Relaxed structures from a DFT study of a regular O atom near the interface of amorphous HfO2 on amorphous InGaZnO4

They can include metastable forms and reference structures, such as a clean host or a free molecule. Learned potentials proposed many of the starting structures, and made any amorphous part.

A reaction's end (Ga20HHf40In20O160Zn20, charge +1), relaxed in r2SCAN:
261
Lattice="11 0 0 0 11 0 0 0 26.3517" pbc="T T T"
O 7.917 1.088 0.045
O 6.106 8.306 0.004
In 1.72 9.321 0.257
O 4.393 5.719 0.396
O 5.214 0.044 0.47
O 3.451 8.274 0.65
Ga 0.752 4.316 0.741
O 10.308 5.576 0.867
In 9.604 2.057 0.971
Zn 5.205 1.986 1.052
O 0.201 7.944 1.141
Zn 6.96 7.445 1.545
O 7.585 9.774 1.514
O 7.149 5.381 1.692
In 1.868 1.03 1.934
In 9.667 9.529 1.875
In 4.845 9.56 1.853
O 0.732 10.281 1.863
O 0.66 2.796 1.984
O 1.809 5.341 1.968
Zn 7.256 0.59 2.074
O 3.623 2.144 2.235
Ga 8.961 5.495 2.245
In 3.634 6.581 2.187
O 8.749 7.443 2.305
O 6.614 2.401 2.381
Ga 0.656 6.763 2.497
O 9.251 0.774 2.666
O 9.195 3.642 2.678
O 5.359 7.729 2.757
O 3.194 10.433 2.84
Zn 2.934 3.779 2.913
Zn 6.19 4.183 2.987
O 2.006 7.817 3.113
O 5.829 10.853 3.415
O 4.484 4.891 3.457
O 10.443 5.924 3.636
Ga 1.608 9.601 3.588
Zn 4.209 0.92 3.75
In 0.074 3.838 3.818
Zn 8.129 2.436 3.898
O 10.33 9.264 3.932
O 1.212 0.613 4.105
O 7.646 5.98 4.524
In 9.105 7.592 4.528
In 10.183 0.351 4.619
O 1.971 4.011 4.586
In 5.773 7.193 4.752
Ga 6.822 10.385 4.864
O 6.726 3.296 5.021
O 3.662 6.83 4.955
O 7.279 8.656 4.984
O 8.152 0.695 5.231
O 10.177 2.622 5.215
O 3.714 1.737 5.41
O 2.053 9.427 5.441
In 3.624 4.822 5.568
Ga 7.246 4.821 5.903
In 2.004 0.617 6.109
Zn 5.396 2.171 6.096
Ga 2.994 8.015 6.147
O 5.958 0.099 6.341
O 5.624 5.617 6.322
O 9.907 7.515 6.477
O 10.951 10.735 6.51
O 4.755 8.474 6.719
Zn 0.379 8.793 6.79
Ga 10.62 3.057 6.961
Ga 7.723 0.986 7.1
O 0.066 4.771 7.433
O 8.331 4.894 7.391
O 1.813 7.433 7.413
Ga 4.867 10.142 7.488
O 0.986 1.923 7.619
O 3.267 4.495 7.587
Ga 9.753 6.102 7.597
O 6.457 2.268 7.702
Zn 5.553 6.969 7.739
O 3.128 10.716 7.713
O 9.179 2.169 7.778
Zn 1.729 5.613 8.116
O 8.449 10.593 8.063
In 10.387 0.394 8.457
O 7.2 7.266 8.69
O 0.586 9.543 8.842
In 7.793 3.477 8.934
O 5.746 10.417 9.053
Zn 2.02 2.274 9.171
Ga 4.192 4.532 9.273
O 4.508 6.437 9.264
O 10.257 6.682 9.333
In 7.557 9.19 9.265
Ga 2.367 9.994 9.27
Zn 5.495 1.393 9.447
O 3.931 2.672 9.549
O 6.094 4.475 10.021
O 3.645 8.902 9.996
O 2.394 5.396 10.115
Ga 10.893 8.341 10.082
O 2.153 0.469 10.293
O 7.169 1.964 10.277
O 10.085 0.941 10.42
Ga 3.154 7.141 10.546
O 9.028 3.975 10.582
In 6.33 6.592 10.561
O 9.27 9.044 10.607
Ga 9.633 5.698 10.785
O 1.346 2.755 10.957
O 1.396 7.91 11.072
O 6.485 8.771 11.095
Ga 4.916 9.841 11.104
O 5.066 0.668 11.318
In 8.298 0.648 11.36
Zn 0.647 0.627 11.564
In 3.395 1.837 11.577
Ga 1.709 4.41 11.646
O 8.183 6.436 11.625
Zn 6.747 3.338 11.707
O 0.002 5.217 11.912
O 4.546 6.745 11.883
O 3.508 3.919 12.133
In 9.858 3.231 12.442
In 8.58 8.448 12.556
O 0.29 9.96 12.56
O 4.221 9.407 12.781
O 7.926 2.171 12.883
Ga 4.468 5.226 12.892
Ga 1.065 8.338 12.961
O 8.07 10.505 13.028
O 10.783 1.569 13.206
O 6.194 4.53 13.155
O 2.66 1.019 13.335
O 2.021 6.705 13.443
O 10.396 7.492 13.355
Zn 5.519 8.247 13.472
O 1.199 3.931 13.591
Zn 7.768 5.793 13.708
O 7.217 7.623 13.848
Zn 10.278 10.72 13.947
O 9.395 4.607 13.986
Hf 0.233 5.734 14.12
Zn 3.289 10.326 14.153
Hf 1.444 2.134 14.459
Hf 7.43 0.98 14.618
O 4.266 5.522 14.721
O 1.859 8.867 14.74
O 5.665 2.27 15.075
Hf 3.001 7.149 15.261
O 4.727 8.222 15.321
Hf 5.683 4.248 15.401
O 8.977 10.886 15.383
O 0.688 0.328 15.511
O 8.446 2.369 15.701
O 7.355 5.218 15.687
O 6.101 10.848 15.73
O 1.665 5.669 15.825
O 2.896 2.618 15.851
O 0.109 2.809 15.927
O 10.213 6.028 15.908
O 3.365 10.735 16.063
Hf 9.206 4.277 16.189
Hf 10.017 1.169 16.549
Hf 4.536 1.27 16.524
Hf 1.336 9.757 16.71
Hf 5.856 9.053 16.762
O 7.531 8.056 16.918
O 2.424 7.871 17.139
O 10.827 8.278 17.122
O 5.399 4.307 17.344
Hf 0.62 6.429 17.429
Hf 1.782 3.364 17.473
O 10.911 4.358 17.645
O 10.505 10.623 17.814
O 5.108 7.43 17.92
O 5.868 1.502 18.041
O 8.33 4.632 17.962
Hf 6.769 6.124 18.121
Hf 9.061 8.773 18.119
O 9.35 2.01 18.269
O 3.484 2.297 18.275
O 2.276 10.282 18.363
O 5.123 9.953 18.515
O 7.982 10.42 18.55
O 2.144 5.149 18.553
O 1.041 2.003 18.672
Hf 3.57 8.528 19.002
Hf 5.223 3.242 19.152
O 8.145 7.195 19.175
Hf 9.854 3.803 19.29
O 10.629 6.141 19.311
Hf 9.704 0.459 19.608
Hf 6.328 0.281 19.725
Hf 2.569 0.869 19.691
O 5.857 5.324 19.703
O 1.71 7.786 19.7
O 10.007 8.911 19.968
O 6.859 2.545 20.159
O 4.579 1.306 20.389
Hf 1.423 5.771 20.364
O 8.664 4.812 20.535
O 0.534 0.18 20.606
O 3.019 9.951 20.631
O 9.734 2.224 20.714
O 0.443 4.061 20.745
O 4.312 7.639 20.67
O 4.189 3.863 20.819
O 8.135 0.217 20.894
Hf 9.305 6.728 20.868
Hf 0.827 9.138 21.031
O 2.284 2.019 21.409
O 6.008 9.957 21.441
Hf 4.705 5.766 21.546
Hf 7.555 3.582 21.713
O 0.198 7.031 21.747
O 7.938 7.863 21.826
Hf 0.382 2.267 21.881
O 2.594 5.945 21.982
Hf 4.143 2.36 22.333
O 6.533 5.254 22.308
Hf 4.205 9.261 22.252
Hf 7.942 9.822 22.342
O 2.104 8.695 22.612
O 10.1 9.551 22.558
O 8.992 5.694 22.846
O 4.05 0.26 22.86
O 6.202 2.456 22.889
O 8.819 2.878 23.145
O 5.117 7.407 23.134
O 4.23 4.313 23.28
Hf 1.528 6.965 23.433
O 0.603 0.814 23.452
O 0.442 3.412 23.543
Hf 7.35 6.829 23.527
O 8.554 0.159 23.973
H 5.684 5.17 24.005
O 7.306 8.838 24.067
O 3.239 2.158 24.316
Hf 9.69 4.428 24.304
Hf 10.421 10.392 24.367
Hf 7.43 1.941 24.487
O 3.966 9.291 24.522
O 6.135 0.339 24.581
O 0.098 6.018 24.608
O 2.941 6.313 24.702
O 5.921 5.712 24.804
Hf 4.133 0.272 24.886
O 0.622 8.623 24.892
Hf 1.163 2.038 25.013
Hf 3.84 4.303 25.238
O 8.465 6.466 25.236
Hf 4.545 7.445 25.292
O 8.1 3.687 25.388
Hf 7.265 10.028 25.787
O 10.82 0.75 25.936
O 5.416 3.109 25.855
O 10.628 3.295 25.918
Hf 10.156 7.274 25.871
O 9.303 9.272 25.912
O 2.398 0.388 26.132
O 2.143 3.65 26.063
Zn 6.709 4.629 26.344

A reaction's end (Ga20HHf40In20O160Zn20, charge +1), relaxed in r2SCAN:
261
Lattice="11 0 0 0 11 0 0 0 26.3517" pbc="T T T"
O 7.884 1.06 0.044
O 6.096 8.428 0.178
In 1.699 9.362 0.239
O 5.176 0.097 0.482
O 4.284 5.796 0.534
Ga 0.908 4.367 0.709
O 3.406 8.338 0.813
In 9.547 2.184 0.887
O 10.4 5.635 0.903
Zn 5.249 2.055 0.984
O 0.208 8.004 1.111
O 7.653 9.826 1.546
O 7.19 5.469 1.703
Zn 7.001 7.551 1.693
In 1.895 1.066 1.946
In 4.851 9.641 1.914
In 9.707 9.598 1.881
O 0.746 10.332 1.866
O 0.791 2.876 1.981
O 1.839 5.394 2.009
Zn 7.29 0.645 2.073
O 3.679 2.173 2.193
O 6.649 2.467 2.324
Ga 9.005 5.54 2.255
O 8.816 7.497 2.337
In 3.61 6.635 2.421
Ga 0.623 6.786 2.456
O 9.243 3.687 2.633
O 9.274 0.896 2.654
O 5.371 7.805 2.847
Zn 2.95 3.785 2.898
Zn 6.204 4.236 2.916
O 3.194 10.483 2.902
O 1.919 7.845 3.19
O 5.861 10.93 3.418
O 4.512 4.869 3.49
Ga 1.575 9.646 3.612
Zn 4.232 0.997 3.745
O 10.451 5.95 3.654
In 0.117 3.873 3.792
Zn 8.166 2.494 3.855
O 10.361 9.34 3.945
O 1.221 0.671 4.118
In 9.155 7.639 4.546
In 10.193 0.428 4.621
O 2.002 4.031 4.59
O 7.672 6.042 4.557
In 5.823 7.254 4.827
O 3.685 6.833 4.913
Ga 6.854 10.434 4.859
O 6.775 3.316 5.014
O 7.333 8.715 4.994
O 8.172 0.735 5.242
O 10.189 2.683 5.202
O 3.739 1.8 5.413
O 2.064 9.466 5.458
In 3.665 4.805 5.57
Ga 7.27 4.844 5.899
In 2.027 0.664 6.109
Zn 5.44 2.198 6.076
Ga 2.993 8.02 6.101
O 5.966 0.12 6.336
O 5.639 5.631 6.332
O 9.93 7.554 6.499
O 10.965 10.779 6.512
O 4.766 8.477 6.689
Zn 0.404 8.833 6.795
Ga 10.633 3.091 6.952
Ga 7.742 1.012 7.105
O 0.078 4.8 7.44
O 8.343 4.918 7.399
O 1.84 7.445 7.392
Ga 4.875 10.152 7.468
O 1.003 1.963 7.612
O 3.289 4.516 7.59
Ga 9.765 6.128 7.602
O 6.468 2.285 7.704
O 3.145 10.742 7.71
O 9.197 2.196 7.775
Zn 5.536 6.976 7.756
Zn 1.748 5.631 8.103
O 8.455 10.62 8.077
In 10.4 0.419 8.453
O 7.192 7.283 8.688
O 0.591 9.55 8.839
In 7.8 3.492 8.931
O 5.74 10.419 9.045
Zn 2.014 2.294 9.181
Ga 4.196 4.538 9.28
O 4.506 6.446 9.281
O 10.252 6.699 9.345
In 7.558 9.204 9.26
Ga 2.373 10.009 9.255
Zn 5.496 1.405 9.444
O 3.929 2.683 9.559
O 6.095 4.484 10.026
O 3.637 8.905 9.983
O 2.394 5.403 10.123
Ga 10.89 8.358 10.086
O 2.147 0.477 10.287
O 7.177 1.966 10.267
O 10.099 0.949 10.418
O 9.012 3.985 10.597
In 6.33 6.602 10.562
Ga 3.145 7.15 10.553
O 9.263 9.058 10.608
Ga 9.626 5.708 10.79
O 1.336 2.764 10.963
O 1.387 7.911 11.08
O 6.478 8.778 11.093
Ga 4.911 9.853 11.084
O 5.06 0.678 11.309
In 8.311 0.654 11.351
Zn 0.649 0.608 11.572
In 3.386 1.839 11.582
O 8.176 6.447 11.629
Zn 6.765 3.345 11.7
Ga 1.697 4.419 11.651
O 10.989 5.221 11.919
O 4.543 6.751 11.895
O 3.486 3.916 12.156
In 9.859 3.231 12.447
In 8.563 8.447 12.552
O 0.266 9.943 12.561
O 4.199 9.412 12.751
O 7.92 2.168 12.881
Ga 4.466 5.222 12.887
Ga 1.043 8.32 12.965
O 8.069 10.505 13.018
O 10.749 1.544 13.199
O 6.198 4.535 13.154
O 2.616 0.999 13.318
O 1.999 6.674 13.441
O 10.374 7.482 13.369
Zn 5.489 8.233 13.433
O 1.143 3.904 13.596
Zn 7.757 5.807 13.737
O 7.194 7.632 13.851
Zn 10.239 10.704 13.94
O 9.358 4.598 13.996
Hf 0.205 5.72 14.13
Zn 3.264 10.303 14.133
Hf 1.403 2.104 14.457
Hf 7.406 0.959 14.602
O 4.25 5.492 14.719
O 1.835 8.839 14.733
O 5.638 2.231 15.019
Hf 2.983 7.111 15.251
O 4.69 8.21 15.277
Hf 5.673 4.209 15.367
O 8.945 10.862 15.388
O 0.647 0.301 15.518
O 8.404 2.346 15.716
O 7.318 5.225 15.74
O 6.075 10.81 15.695
O 2.856 2.598 15.831
O 1.633 5.64 15.825
O 0.061 2.775 15.928
O 10.182 6.005 15.919
O 3.334 10.717 16.038
Hf 9.197 4.241 16.195
Hf 4.51 1.244 16.482
Hf 9.977 1.132 16.567
Hf 5.841 9.008 16.72
Hf 1.3 9.724 16.694
O 7.525 8.02 16.903
O 2.398 7.834 17.122
O 10.801 8.249 17.125
O 5.342 4.18 17.288
Hf 0.595 6.4 17.439
Hf 1.762 3.339 17.465
O 10.888 4.325 17.643
O 5.092 7.347 17.824
O 10.461 10.588 17.834
O 5.841 1.406 18.009
O 8.318 4.581 17.971
Hf 6.781 6.082 18.044
Hf 9.037 8.733 18.123
O 3.46 2.228 18.238
O 9.328 1.976 18.299
O 2.244 10.25 18.333
O 2.117 5.125 18.546
O 5.108 9.855 18.492
O 7.956 10.381 18.554
O 1.019 1.986 18.672
Hf 3.548 8.447 18.943
Hf 5.226 3.144 19.096
O 8.101 7.144 19.167
Hf 9.836 3.778 19.305
O 10.579 6.09 19.317
Hf 9.637 0.424 19.635
Hf 2.543 0.829 19.646
O 5.852 5.219 19.614
Hf 6.294 0.195 19.721
O 1.645 7.754 19.659
O 9.953 8.844 19.982
O 6.842 2.449 20.137
O 4.55 1.218 20.356
Hf 1.386 5.745 20.359
O 4.271 7.513 20.541
O 0.478 0.137 20.596
O 8.643 4.766 20.563
O 2.983 9.896 20.591
O 4.143 3.764 20.726
O 0.437 4.008 20.726
O 9.662 2.198 20.774
O 8.084 0.129 20.922
Hf 9.246 6.695 20.893
Hf 0.775 9.091 21.004
O 2.266 1.948 21.38
Hf 4.717 5.623 21.384
O 5.954 9.87 21.427
Hf 7.539 3.483 21.703
O 0.166 6.997 21.746
Hf 0.377 2.215 21.861
O 2.581 5.925 21.947
O 7.859 7.791 21.863
Hf 4.128 9.277 22.194
Hf 4.118 2.3 22.307
O 6.512 5.177 22.253
Hf 7.882 9.748 22.399
O 2.066 8.677 22.586
O 10.038 9.52 22.57
O 4.009 0.19 22.844
O 6.154 2.388 22.854
O 8.967 5.665 22.891
O 5.024 7.307 22.942
O 4.165 4.259 23.169
O 8.7 2.893 23.26
O 0.608 0.805 23.449
H 4.298 6.849 23.432
Hf 1.531 6.946 23.412
O 0.403 3.382 23.508
Hf 7.257 6.687 23.57
O 8.489 0.088 24.01
O 7.188 8.727 24.114
O 3.271 2.09 24.289
Hf 9.713 4.404 24.334
Hf 10.389 10.412 24.359
O 6.104 0.313 24.579
Hf 7.295 2.003 24.581
O 0.128 6.018 24.613
O 3.089 6.401 24.576
O 3.971 9.213 24.556
Hf 4.116 0.199 24.891
O 5.836 5.893 24.933
O 0.617 8.634 24.88
Hf 1.214 2.063 24.997
Hf 4.041 4.381 25.129
O 8.478 6.339 25.283
O 8.259 3.606 25.613
Hf 4.543 7.45 25.649
O 5.586 3.109 25.715
Hf 7.28 10.034 25.791
O 10.788 0.812 25.906
O 10.77 3.361 25.93
Hf 10.16 7.281 25.863
O 9.288 9.245 25.885
O 2.28 3.749 25.953
O 2.381 0.398 26.127
Zn 6.931 4.888 26.235

A reaction's end (Ga20HHf40In20O160Zn20, charge +1), relaxed in r2SCAN:
261
Lattice="11 0 0 0 11 0 0 0 26.3517" pbc="T T T"
O 7.923 1.058 0.054
O 6.085 8.341 0.108
In 1.737 9.329 0.244
O 4.348 5.642 0.449
O 5.279 0.062 0.482
O 3.441 8.242 0.646
Ga 0.822 4.334 0.718
O 10.355 5.6 0.913
In 9.6 2.086 0.959
Zn 5.281 2.007 1.077
O 0.223 7.958 1.123
O 7.657 9.76 1.558
Zn 7.02 7.568 1.671
O 7.206 5.458 1.753
In 4.837 9.554 1.803
O 0.761 10.302 1.84
In 1.9 1.041 1.911
In 9.727 9.549 1.892
O 0.707 2.805 1.958
O 1.83 5.336 1.998
Zn 7.284 0.587 2.083
O 3.667 2.144 2.215
Ga 9.011 5.52 2.322
In 3.643 6.576 2.252
O 6.675 2.434 2.355
O 8.827 7.476 2.36
Ga 0.662 6.762 2.479
O 9.279 0.804 2.668
O 9.238 3.655 2.686
O 5.358 7.754 2.799
O 3.206 10.433 2.816
Zn 2.974 3.771 2.904
Zn 6.22 4.209 2.939
O 2.002 7.823 3.119
O 5.854 10.862 3.396
O 4.52 4.876 3.47
Ga 1.615 9.61 3.592
Zn 4.222 0.905 3.739
O 10.486 5.928 3.672
In 0.128 3.835 3.804
Zn 8.171 2.456 3.902
O 10.403 9.292 3.948
O 1.245 0.626 4.097
O 7.694 6.005 4.545
In 10.216 0.38 4.624
O 2.017 3.985 4.587
In 9.157 7.622 4.561
In 5.805 7.214 4.781
Ga 6.847 10.4 4.846
O 3.681 6.818 4.941
O 6.763 3.299 5.021
O 7.32 8.675 4.978
O 8.18 0.703 5.229
O 10.211 2.633 5.21
O 3.748 1.73 5.4
O 2.094 9.442 5.438
In 3.661 4.81 5.567
Ga 7.277 4.827 5.901
In 2.034 0.628 6.106
Zn 5.431 2.172 6.077
Ga 3.014 8.011 6.126
O 5.981 0.098 6.33
O 5.652 5.621 6.321
O 9.934 7.535 6.506
O 10.983 10.745 6.512
O 4.782 8.468 6.699
Zn 0.414 8.806 6.805
Ga 10.641 3.064 6.959
Ga 7.743 0.984 7.098
O 0.087 4.779 7.43
O 8.351 4.897 7.397
O 1.844 7.438 7.406
Ga 4.888 10.14 7.473
O 1.008 1.932 7.615
O 3.292 4.495 7.584
Ga 9.772 6.105 7.605
O 6.474 2.263 7.699
Zn 5.561 6.965 7.745
O 3.152 10.718 7.713
O 9.199 2.172 7.773
Zn 1.754 5.616 8.106
O 8.47 10.592 8.061
In 10.405 0.399 8.456
O 7.208 7.267 8.693
O 0.601 9.542 8.846
In 7.803 3.473 8.931
O 5.761 10.413 9.041
Zn 2.03 2.276 9.174
Ga 4.206 4.527 9.273
O 4.513 6.436 9.265
O 10.267 6.685 9.34
In 7.569 9.191 9.261
Ga 2.385 9.996 9.266
Zn 5.502 1.386 9.442
O 3.941 2.668 9.553
O 6.101 4.473 10.017
O 3.654 8.9 9.999
O 2.4 5.394 10.11
Ga 10.902 8.344 10.087
O 2.158 0.467 10.293
O 7.177 1.958 10.274
O 10.092 0.937 10.42
Ga 3.155 7.139 10.544
O 9.034 3.973 10.579
In 6.332 6.593 10.562
O 9.275 9.043 10.609
Ga 9.636 5.698 10.785
O 1.344 2.751 10.954
O 1.401 7.907 11.079
O 6.493 8.772 11.094
Ga 4.922 9.835 11.112
O 5.069 0.662 11.312
In 8.303 0.643 11.36
Zn 0.651 0.612 11.565
In 3.398 1.83 11.579
Ga 1.707 4.406 11.639
O 8.183 6.431 11.624
Zn 6.746 3.329 11.702
O 0.005 5.217 11.909
O 4.544 6.746 11.881
O 3.502 3.914 12.133
In 9.86 3.223 12.434
In 8.574 8.443 12.554
O 0.286 9.952 12.568
O 4.222 9.405 12.787
O 7.922 2.165 12.883
Ga 4.459 5.226 12.885
Ga 1.057 8.327 12.966
O 8.08 10.501 13.032
O 6.185 4.527 13.143
O 10.774 1.556 13.2
O 2.65 1.006 13.331
O 10.389 7.482 13.354
O 2.013 6.695 13.453
Zn 5.51 8.241 13.487
O 1.187 3.917 13.584
Zn 7.763 5.786 13.696
O 7.21 7.617 13.845
Zn 10.26 10.716 13.947
O 9.388 4.596 13.977
Hf 0.222 5.719 14.118
Zn 3.277 10.313 14.158
Hf 1.429 2.121 14.452
Hf 7.424 0.974 14.62
O 4.254 5.518 14.713
O 1.842 8.854 14.749
O 5.655 2.262 15.057
Hf 2.982 7.129 15.272
O 4.701 8.216 15.325
Hf 5.673 4.241 15.381
O 8.97 10.89 15.393
O 0.673 0.321 15.52
O 8.433 2.366 15.709
O 7.343 5.21 15.665
O 6.089 10.839 15.723
O 2.88 2.621 15.834
O 1.644 5.643 15.834
O 0.098 2.809 15.919
O 10.192 6.022 15.899
O 3.357 10.728 16.065
Hf 9.179 4.276 16.183
Hf 4.515 1.272 16.505
Hf 10.008 1.171 16.567
Hf 1.293 9.735 16.706
Hf 5.822 9.056 16.769
O 7.495 8.053 16.932
O 2.382 7.851 17.144
O 10.787 8.266 17.126
O 5.379 4.299 17.321
Hf 0.58 6.415 17.432
Hf 1.753 3.369 17.451
O 10.868 4.348 17.647
O 10.462 10.608 17.823
O 5.062 7.422 17.911
O 5.835 1.482 18.03
O 8.294 4.633 17.958
Hf 6.733 6.125 18.128
Hf 9.028 8.762 18.133
O 9.312 1.995 18.284
O 3.456 2.299 18.254
O 2.243 10.256 18.35
O 2.096 5.154 18.549
O 5.088 9.934 18.531
O 1.011 1.974 18.614
O 7.94 10.409 18.563
Hf 3.527 8.508 18.991
Hf 5.2 3.24 19.12
O 8.103 7.194 19.198
Hf 9.801 3.799 19.291
O 10.578 6.142 19.317
Hf 9.646 0.436 19.624
Hf 2.524 0.861 19.646
Hf 6.294 0.269 19.73
O 5.822 5.315 19.685
O 1.666 7.786 19.717
O 9.972 8.918 19.98
O 6.817 2.516 20.149
O 4.53 1.279 20.368
Hf 1.37 5.766 20.363
O 0.481 0.174 20.602
O 8.625 4.796 20.553
O 2.965 9.955 20.632
O 9.667 2.215 20.733
O 4.128 3.857 20.748
O 0.404 4.038 20.72
O 4.268 7.645 20.666
O 8.094 0.175 20.926
Hf 9.245 6.716 20.9
Hf 0.779 9.13 21.053
O 2.231 2.005 21.351
O 5.963 9.95 21.457
Hf 4.662 5.743 21.565
Hf 7.513 3.538 21.719
O 0.151 7.028 21.759
Hf 0.34 2.243 21.856
O 7.88 7.84 21.868
O 2.543 5.946 21.973
Hf 4.085 2.361 22.247
Hf 4.161 9.263 22.194
O 6.494 5.208 22.263
Hf 7.891 9.794 22.399
O 10.075 9.526 22.574
O 2.099 8.699 22.654
O 4.006 0.276 22.924
O 6.14 2.405 22.863
O 8.918 5.661 22.881
O 5.077 7.361 23.114
O 8.732 2.853 23.197
O 4.15 4.298 23.178
O 0.571 0.824 23.435
Hf 1.51 6.952 23.444
O 0.362 3.409 23.514
Hf 7.199 6.729 23.54
O 8.556 0.114 24.005
O 7.205 8.774 24.117
O 3.122 2.238 24.196
Hf 9.641 4.405 24.308
H 5.239 9.39 24.403
Hf 10.424 10.395 24.366
O 6.182 0.214 24.525
Hf 7.336 1.934 24.522
O 4.268 9.335 24.533
O 0.058 6.011 24.6
O 2.93 6.323 24.696
Hf 4.22 0.599 24.925
O 5.855 5.722 24.893
O 0.63 8.613 24.9
Hf 1.135 2.088 24.978
Hf 3.974 4.248 25.132
O 8.432 6.388 25.298
Hf 4.571 7.271 25.403
O 8.06 3.648 25.464
O 5.278 2.619 25.581
Hf 7.307 10.008 25.825
O 10.837 0.771 25.935
O 10.636 3.337 25.926
Hf 10.153 7.262 25.882
O 9.311 9.237 25.901
O 2.194 3.694 25.996
O 2.46 0.381 26.078
Zn 7.054 5.075 26.256
